Relaxed structures: P42/mnm MoO2(101) on P4/mmm TiAlN2(001) [rock salt (100)]

3 cells of MoO2(101) on 10 of TiAlN2(001), with [10-1] along [100]; the film is strained by +4.3% and −0.8% in the plane and −0.9% along its normal. The learned potential PET-MAD placed the film on the substrate, for up to three pairs of terminations. DFT then relaxed up to 6 Å on each side of the interface, with the rest of the substrate held and the rest of the film rigid, and the same atoms of each slab alone.

The interface (30 Al, 30 Mo, 60 N, 60 O and 30 Ti atoms), relaxed in r2SCAN+rVV10:
210
Lattice="5.8468 0 0 0 14.6169 0 0 0 36" pbc="T T F"
N 1.457 1.462 6.546
N 4.38 1.462 6.546
N 1.457 4.385 6.546
N 4.38 4.385 6.546
N 1.457 7.309 6.546
N 4.38 7.309 6.546
N 1.457 10.232 6.546
N 4.38 10.232 6.546
N 1.457 13.156 6.546
N 4.38 13.156 6.546
Al 0 0.003 6.632
Al 2.923 0.003 6.632
Al 0 2.926 6.632
Al 2.923 2.926 6.632
Al 0 5.849 6.632
Al 2.923 5.849 6.632
Al 0 8.773 6.632
Al 2.923 8.773 6.632
Al 0 11.696 6.632
Al 2.923 11.696 6.632
N 2.923 0 8.71
N 5.846 0 8.71
Ti 1.461 1.462 8.704
Ti 4.385 1.462 8.704
N 2.923 2.923 8.71
N 5.846 2.923 8.71
Ti 1.461 4.385 8.704
Ti 4.385 4.385 8.704
N 2.923 5.846 8.71
N 5.846 5.846 8.71
Ti 1.461 7.308 8.704
Ti 4.385 7.308 8.704
N 2.923 8.77 8.71
N 5.846 8.77 8.71
Ti 1.461 10.232 8.704
Ti 4.385 10.232 8.704
N 2.923 11.693 8.71
N 5.846 11.693 8.71
Ti 1.461 13.155 8.704
Ti 4.385 13.155 8.704
Al 0 0 10.788
Al 2.923 0 10.788
N 1.462 1.462 10.788
N 4.385 1.462 10.788
Al 0 2.923 10.788
Al 2.923 2.923 10.788
N 1.462 4.385 10.788
N 4.385 4.385 10.788
Al 0 5.847 10.788
Al 2.923 5.847 10.788
N 1.462 7.308 10.788
N 4.385 7.308 10.788
Al 0 8.77 10.788
Al 2.923 8.77 10.788
N 1.462 10.232 10.788
N 4.385 10.232 10.788
Al 0 11.694 10.788
Al 2.923 11.694 10.788
N 1.462 13.155 10.788
N 4.385 13.155 10.788
N 2.923 5.864 12.833
N 5.846 5.863 12.829
N 0 14.6 12.833
N 2.923 14.601 12.829
Ti 1.461 1.428 12.885
Ti 4.385 1.428 12.885
N -0.001 2.923 12.852
N 2.923 2.924 12.852
Ti 1.462 4.418 12.885
Ti 4.384 4.419 12.885
Ti 1.458 7.314 12.909
Ti 4.388 7.315 12.909
N 0 8.775 12.865
N 2.924 8.774 12.87
Ti 1.463 10.232 12.907
Ti 4.386 10.232 12.907
N 0 11.69 12.87
N 2.924 11.688 12.865
Ti 1.464 13.148 12.909
Ti 4.382 13.149 12.908
N 1.464 1.408 14.903
N 4.381 1.411 14.9
Al 0 2.92 14.906
Al 2.924 2.926 14.906
N 1.457 4.436 14.901
N 4.388 4.439 14.904
N 1.456 7.301 14.986
N 4.386 7.304 14.99
N 1.465 10.233 14.986
N 4.389 10.231 14.986
N 1.462 13.159 14.989
N 4.379 13.162 14.985
Al 2.924 0.017 15.078
Al 5.845 0.031 15.079
Al 0 5.83 15.079
Al 2.922 5.816 15.079
Al 0.002 8.785 15.112
Al 2.926 8.788 15.066
Al 0.002 11.675 15.066
Al 2.926 11.678 15.112
N 2.923 2.925 16.72
N 5.846 2.921 16.72
N 2.92 8.791 16.978
N 5.843 11.673 16.978
N 2.924 0.042 17.055
N 5.843 0.123 17.105
N 2.92 5.724 17.105
N 0.001 5.805 17.057
N 0.013 8.781 17.089
N 2.936 11.683 17.089
Ti 1.509 7.231 17.245
Ti 4.432 13.233 17.244
Ti 1.5 1.566 17.279
Ti 4.346 1.591 17.309
Ti 1.423 4.255 17.308
Ti 4.423 4.281 17.278
Ti 4.33 7.258 17.255
Ti 1.407 13.206 17.253
Ti 1.497 10.208 17.384
Ti 4.42 10.257 17.384
O 1.438 2.831 18.826
O 4.361 3.021 18.827
O 1.377 7.506 19.112
O 4.329 7.758 19.077
O 1.405 12.708 19.076
O 4.301 12.961 19.111
Mo 0.024 8.902 19.274
Mo 2.947 11.565 19.273
Mo 2.949 6.446 19.381
Mo 0.026 14.021 19.379
Mo 2.911 1.595 19.539
Mo 5.836 4.256 19.537
O 1.601 10.126 19.492
O 4.524 10.341 19.492
O 4.669 0.815 20.141
O 1.746 5.037 20.142
O 1.75 0.283 20.234
O 4.676 5.57 20.233
O 3.042 2.773 21.201
O 0.118 3.08 21.201
O 2.963 7.523 21.231
O 0.04 8.135 21.211
O 2.962 12.332 21.212
O 0.041 12.944 21.23
Mo 4.732 1.75 21.965
Mo 1.808 4.102 21.966
Mo 4.702 6.634 21.986
Mo 1.798 8.948 21.971
Mo 4.722 11.521 21.969
Mo 1.778 13.834 21.988
O 3.438 10.04 22.435
O 0.516 10.43 22.435
O 3.384 0.334 22.485
O 0.471 0.617 22.517
O 3.393 5.236 22.518
O 0.461 5.518 22.486
O 4.285 2.793 23.573
O 1.361 3.058 23.574
O 4.268 7.666 23.595
O 1.334 7.957 23.553
O 4.258 12.511 23.552
O 1.344 12.801 23.596
Mo 0.037 1.708 24.124
Mo 2.962 4.144 24.124
Mo 0.037 6.581 24.124
Mo 2.962 9.016 24.124
Mo 0.037 11.453 24.124
Mo 2.962 13.889 24.124
O 4.654 0.267 24.849
O 4.654 5.139 24.849
O 4.654 10.012 24.849
O 1.733 0.709 24.853
O 1.733 5.581 24.853
O 1.733 10.453 24.853
O 0.077 2.721 25.888
O 3.001 3.126 25.885
O 0.077 7.593 25.888
O 3.001 7.998 25.885
O 0.077 12.465 25.888
O 3.001 12.871 25.885
Mo 1.776 1.773 26.628
Mo 4.699 4.072 26.627
Mo 1.776 6.645 26.628
Mo 4.699 8.944 26.627
Mo 1.776 11.517 26.628
Mo 4.699 13.816 26.627
O 0.436 0.368 27.177
O 3.359 0.607 27.172
O 0.436 5.24 27.177
O 3.359 5.479 27.172
O 0.436 10.112 27.177
O 3.359 10.352 27.172
O 1.407 2.817 28.317
O 4.329 3.029 28.311
O 1.407 7.689 28.317
O 4.329 7.901 28.311
O 1.407 12.561 28.317
O 4.329 12.773 28.311
Mo 2.943 1.526 28.779
Mo 0.022 4.314 28.78
Mo 2.943 6.398 28.779
Mo 0.022 9.186 28.78
Mo 2.943 11.271 28.779
Mo 0.022 14.058 28.78
O 1.642 0.399 29.493
O 4.564 0.574 29.492
O 1.642 5.271 29.493
O 4.564 5.446 29.492
O 1.642 10.143 29.493
O 4.564 10.318 29.492

The strained slab of P42/mnm MoO2(101) alone (30 Mo and 60 O atoms), relaxed in r2SCAN+rVV10:
90
Lattice="5.8468 0 0 0 14.6169 0 0 0 24" pbc="T T F"
O 1.376 2.913 6.765
O 4.3 2.947 6.765
O 1.375 7.786 6.765
O 4.298 7.82 6.765
O 1.376 12.658 6.766
O 4.3 12.692 6.765
Mo 2.807 1.86 7.312
Mo 5.73 4.001 7.312
Mo 2.805 6.733 7.312
Mo 5.729 8.873 7.312
Mo 2.807 11.605 7.312
Mo 5.73 13.746 7.312
O 1.866 0.349 7.935
O 4.79 0.64 7.934
O 1.865 5.222 7.935
O 4.79 5.512 7.935
O 1.866 10.094 7.935
O 4.789 10.385 7.934
O 3.033 2.736 9.019
O 0.11 3.125 9.019
O 3.033 7.608 9.019
O 0.11 7.998 9.019
O 3.033 12.481 9.019
O 0.109 12.87 9.019
Mo 4.716 1.703 9.767
Mo 1.793 4.158 9.768
Mo 4.716 6.576 9.767
Mo 1.793 9.03 9.768
Mo 4.716 11.448 9.767
Mo 1.793 13.902 9.768
O 3.407 0.356 10.304
O 0.484 0.633 10.305
O 3.407 5.229 10.304
O 0.484 5.505 10.305
O 3.407 10.101 10.304
O 0.484 10.378 10.305
O 4.284 2.795 11.366
O 1.36 3.066 11.366
O 4.284 7.667 11.366
O 1.36 7.939 11.366
O 4.284 12.539 11.366
O 1.36 12.811 11.366
Mo 0.038 1.713 11.929
Mo 2.963 4.149 11.929
Mo 0.038 6.586 11.929
Mo 2.963 9.021 11.929
Mo 0.038 11.458 11.929
Mo 2.963 13.894 11.929
O 4.656 0.272 12.654
O 1.734 0.714 12.658
O 4.656 5.144 12.654
O 1.734 5.586 12.658
O 4.656 10.017 12.654
O 1.734 10.458 12.658
O 0.078 2.726 13.693
O 3.002 3.131 13.69
O 0.078 7.598 13.693
O 3.002 8.003 13.69
O 0.078 12.47 13.693
O 3.002 12.876 13.69
Mo 1.777 1.778 14.433
Mo 4.7 4.077 14.432
Mo 1.777 6.65 14.433
Mo 4.7 8.949 14.432
Mo 1.777 11.522 14.433
Mo 4.7 13.821 14.432
O 0.437 0.373 14.982
O 3.36 0.612 14.977
O 0.437 5.245 14.982
O 3.36 5.484 14.977
O 0.437 10.117 14.982
O 3.36 10.357 14.977
O 1.408 2.822 16.122
O 4.33 3.034 16.116
O 1.408 7.694 16.122
O 4.33 7.906 16.116
O 1.408 12.566 16.122
O 4.33 12.778 16.116
Mo 2.945 1.531 16.584
Mo 0.023 4.319 16.585
Mo 2.945 6.403 16.584
Mo 0.023 9.191 16.585
Mo 2.945 11.276 16.584
Mo 0.023 14.063 16.585
O 1.643 0.404 17.298
O 4.565 0.579 17.297
O 1.643 5.276 17.298
O 4.565 5.451 17.297
O 1.643 10.148 17.298
O 4.565 10.323 17.297

The interface (30 Al, 30 Mo, 60 N, 60 O and 30 Ti atoms), relaxed in r2SCAN+rVV10:
210
Lattice="5.8468 0 0 0 14.6169 0 0 0 36" pbc="T T F"
N 2.918 0 6.519
N 5.842 0 6.519
N 2.918 2.923 6.519
N 5.842 2.923 6.519
N 2.918 5.846 6.519
N 5.842 5.846 6.519
N 2.918 8.77 6.519
N 5.842 8.77 6.519
N 2.918 11.693 6.519
N 5.842 11.693 6.519
Ti 1.457 1.46 6.568
Ti 4.38 1.46 6.568
Ti 1.457 4.384 6.568
Ti 4.38 4.384 6.568
Ti 1.457 7.307 6.568
Ti 4.38 7.307 6.568
Ti 1.457 10.23 6.568
Ti 4.38 10.23 6.568
Ti 1.457 13.154 6.568
Ti 4.38 13.154 6.568
Al 0 0 8.575
Al 2.924 0 8.575
N 1.461 1.462 8.576
N 4.384 1.462 8.576
Al 0 2.923 8.575
Al 2.924 2.923 8.575
N 1.461 4.385 8.576
N 4.384 4.385 8.576
Al 0 5.847 8.575
Al 2.924 5.847 8.575
N 1.461 7.308 8.576
N 4.384 7.308 8.576
Al 0 8.77 8.575
Al 2.924 8.77 8.575
N 1.461 10.232 8.576
N 4.384 10.232 8.576
Al 0 11.694 8.575
Al 2.924 11.694 8.575
N 1.461 13.155 8.576
N 4.384 13.155 8.576
N 0 0 10.655
N 2.923 0 10.655
Ti 1.462 1.462 10.655
Ti 4.385 1.462 10.655
N 0 2.923 10.655
N 2.923 2.923 10.655
Ti 1.462 4.385 10.655
Ti 4.385 4.385 10.655
N 0 5.847 10.655
N 2.923 5.847 10.655
Ti 1.462 7.308 10.655
Ti 4.385 7.308 10.655
N 0 8.77 10.655
N 2.923 8.77 10.655
Ti 1.462 10.232 10.655
Ti 4.385 10.232 10.655
N 0 11.694 10.655
N 2.923 11.694 10.655
Ti 1.462 13.155 10.655
Ti 4.385 13.155 10.655
N 1.468 4.38 12.744
N 4.386 7.313 12.734
N 1.462 10.223 12.73
N 4.383 10.224 12.741
N 4.379 13.16 12.731
Al 2.919 -0.001 12.775
Al 5.844 0.002 12.767
N 1.459 1.465 12.761
N 4.384 1.468 12.762
Al 2.923 2.943 12.789
Al 5.845 2.941 12.787
N 4.381 4.378 12.764
Al 2.932 5.849 12.781
Al 5.846 5.85 12.766
N 1.469 7.313 12.751
Al 0.002 8.757 12.757
Al 2.926 8.756 12.766
Al 0.002 11.687 12.755
Al 2.916 11.685 12.766
N 1.46 13.161 12.75
N 0.006 5.868 14.744
N 2.931 5.868 14.819
N 0.001 8.765 14.819
N 2.929 8.762 14.808
Ti 4.395 10.211 14.85
N 2.918 11.668 14.795
N 5.841 11.672 14.76
N 2.913 14.609 14.839
N 5.846 14.611 14.848
Ti 1.455 1.463 14.897
Ti 4.383 1.456 14.901
N 2.924 2.94 14.875
N 5.842 2.939 14.869
Ti 1.462 7.314 14.899
Ti 1.444 10.211 14.902
Ti 1.44 13.134 14.898
Ti 4.392 13.139 14.887
Ti 1.45 4.431 14.95
Ti 4.4 4.427 14.961
Ti 4.406 7.307 14.952
N 4.357 13.063 16.822
N 1.445 4.497 16.872
N 4.439 7.335 16.91
N 1.471 10.215 16.868
Al 2.905 11.667 16.909
N 1.455 13.028 16.94
N 4.383 1.426 16.969
N 1.457 1.467 16.968
Al 2.902 2.891 17.006
N 4.405 4.498 16.999
N 4.351 10.259 17.028
Al 2.937 14.583 17.038
Al 5.833 14.607 17.016
Al 0.02 2.925 17.054
Al 2.927 5.913 17.146
N 1.492 7.33 17.078
Al 0.004 8.794 17.152
Al 2.946 8.814 17.162
Al 5.787 11.653 17.155
Al 0.056 5.901 17.354
O 0.026 14.2 18.749
O 2.917 3.235 18.755
O 5.808 3.279 18.823
O 2.87 14.178 18.795
O 3.048 5.943 19.001
O 2.933 8.778 18.982
O 5.841 8.833 18.964
O 0.062 11.569 18.989
Mo 4.336 4.554 19.247
O 0.167 6.036 19.316
Mo 1.482 12.854 19.304
Mo 1.461 7.527 19.43
Mo 4.381 10.095 19.616
Mo 4.405 0.256 19.843
Mo 1.475 2.515 19.854
O 3.063 11.49 19.885
O 0.139 1.341 20.432
O 3.079 1.449 20.428
O 4.329 4.019 21.174
O 1.29 8.426 21.209
O 4.224 8.976 21.239
O 1.417 13.387 21.203
O 1.388 3.757 21.262
O 4.331 13.67 21.287
Mo 2.934 7.54 22.044
Mo 0.03 9.839 22.047
Mo 0.127 0.145 22.112
Mo 3.052 2.635 22.101
Mo 0.057 5.063 22.089
Mo 3.003 12.307 22.067
O 4.577 6.418 22.491
O 1.657 10.975 22.503
O 4.617 1.5 22.649
O 1.669 6.154 22.591
O 4.607 11.237 22.608
O 1.694 1.287 22.651
O 5.499 3.971 23.629
O 2.576 8.579 23.639
O 5.506 8.809 23.649
O 2.583 13.419 23.63
O 2.609 3.726 23.668
O 5.529 13.674 23.677
Mo 1.268 0.17 24.238
Mo 4.19 2.606 24.238
Mo 1.268 5.042 24.238
Mo 4.19 7.479 24.238
Mo 1.268 9.914 24.238
Mo 4.19 12.351 24.238
O 2.961 1.165 24.963
O 0.039 1.607 24.967
O 2.961 6.037 24.963
O 0.039 6.479 24.967
O 2.961 10.91 24.963
O 0.039 11.351 24.967
O 4.229 3.618 26.002
O 1.307 4.024 26
O 4.229 8.491 26.002
O 1.307 8.896 26
O 4.229 13.363 26.002
O 1.307 13.769 26
Mo 3.005 0.097 26.741
Mo 0.082 2.671 26.742
Mo 3.005 4.97 26.741
Mo 0.082 7.543 26.742
Mo 3.005 9.842 26.741
Mo 0.082 12.415 26.742
O 4.589 1.266 27.292
O 1.665 1.505 27.286
O 4.589 6.138 27.292
O 1.665 6.377 27.286
O 4.589 11.01 27.292
O 1.665 11.25 27.286
O 5.56 3.715 28.431
O 2.635 3.927 28.425
O 5.56 8.587 28.431
O 2.635 8.799 28.425
O 5.56 13.459 28.431
O 2.635 13.671 28.425
Mo 4.175 0.34 28.895
Mo 1.25 2.424 28.893
Mo 4.175 5.212 28.895
Mo 1.25 7.296 28.893
Mo 4.175 10.084 28.895
Mo 1.25 12.169 28.893
O 5.795 1.297 29.607
O 2.87 1.472 29.606
O 5.795 6.169 29.607
O 2.87 6.344 29.606
O 5.795 11.041 29.607
O 2.87 11.216 29.606
